Relaxed point defects in Bi2Ti4O11 (C2/c)

Each is one defect in a periodic cell, named by the atoms that it adds and removes. Nearby atoms may have rearranged, and its site needn't be the most stable one. Unless it was free, the lattice is the bulk crystal's, which may come from another functional.

One O vacancy (Bi12O65Ti24), relaxed in r2SCAN:
101
Lattice="7.3354 -5.7069 0.0079 7.3354 5.7069 0.0079 13.8672 0 14.9971" pbc="T T T"
Ti 9.472 -2.818 0.261
Ti 2.141 -0.934 0.256
Ti 9.414 0.977 0.276
O 9.305 -0.949 0.52
O 9.288 2.873 0.524
O 2.014 0.958 0.593
O 6.505 -1.037 1.099
O 13.726 0.947 1.119
O 6.479 2.916 1.128
O 3.876 -0.955 1.245
O 11.169 1.035 1.225
O 11.213 -2.762 1.253
O 8.341 0.955 1.923
O 8.408 -2.88 1.969
Ti 15.211 0.942 2.021
O 8.414 4.789 1.975
Ti 7.983 -0.974 2.122
Ti 7.979 2.867 2.122
Bi 11.923 -1.212 2.701
Bi 11.882 2.587 2.676
Bi 4.358 0.722 2.775
O 9.869 -0.991 3.319
O 9.847 2.799 3.349
O 14.503 -2.729 3.778
O 7.152 -0.905 3.761
O 14.553 1.013 3.759
O 11.772 0.916 4.145
O 11.813 -2.843 4.167
O 11.737 4.7 4.188
Bi 9.718 -3.335 4.624
Bi 9.711 0.615 4.784
Bi 17.043 -1.333 4.864
Ti 13.616 -2.85 5.402
Ti 6.277 -0.953 5.388
Ti 13.626 0.954 5.386
O 13.213 -4.744 5.572
O 13.228 -0.935 5.59
O 13.228 2.86 5.58
O 10.398 -0.828 6.295
O 17.722 0.984 6.252
O 10.39 2.888 6.261
O 15.138 -2.839 6.385
O 7.775 -0.929 6.393
O 15.128 0.952 6.379
O 12.289 -2.839 6.992
O 19.614 -0.943 6.996
O 12.313 0.971 6.993
Ti 12.135 -0.903 7.244
Ti 19.467 0.994 7.247
Ti 12.155 2.891 7.257
Ti 9.07 -1 7.738
Ti 16.39 -2.903 7.79
Ti 16.399 0.92 7.753
O 16.256 -0.961 8.032
O 8.912 0.939 8.033
O 16.251 2.843 8.037
O 13.405 -0.949 8.645
O 20.745 0.938 8.63
O 13.412 2.863 8.644
O 18.149 -2.923 8.744
O 18.147 0.9 8.738
O 10.816 -1.018 8.751
O 15.31 -2.861 9.437
O 15.313 0.947 9.431
O 15.328 4.748 9.45
Ti 14.918 -0.94 9.608
Ti 22.249 0.943 9.613
Ti 14.929 2.86 9.621
Bi 18.836 -0.654 10.194
Bi 11.502 1.242 10.201
Bi 18.84 3.152 10.194
O 16.786 -4.717 10.845
O 16.787 -0.912 10.837
O 16.793 2.881 10.847
O 14.081 -1.038 11.27
O 21.398 0.86 11.263
O 14.082 2.78 11.271
O 18.678 -2.808 11.645
O 18.669 4.785 11.65
O 18.681 0.97 11.667
Bi 16.633 -2.55 12.283
Bi 23.946 -0.675 12.259
Bi 16.63 1.227 12.293
Ti 20.533 -2.846 12.908
Ti 13.201 -0.95 12.897
Ti 20.527 0.948 12.895
O 20.106 -4.763 13.05
O 20.15 -0.962 13.087
O 20.14 2.847 13.087
O 24.605 0.883 13.739
O 17.298 -0.992 13.75
O 17.304 2.765 13.767
O 22.022 -2.904 13.926
O 14.683 -0.908 13.917
O 22.026 0.954 13.891
O 19.163 -2.872 14.454
O 26.503 -0.958 14.472
O 19.209 0.935 14.506
Ti 26.302 0.919 14.673
Ti 19.063 -0.979 14.779
Ti 19.063 2.817 14.76
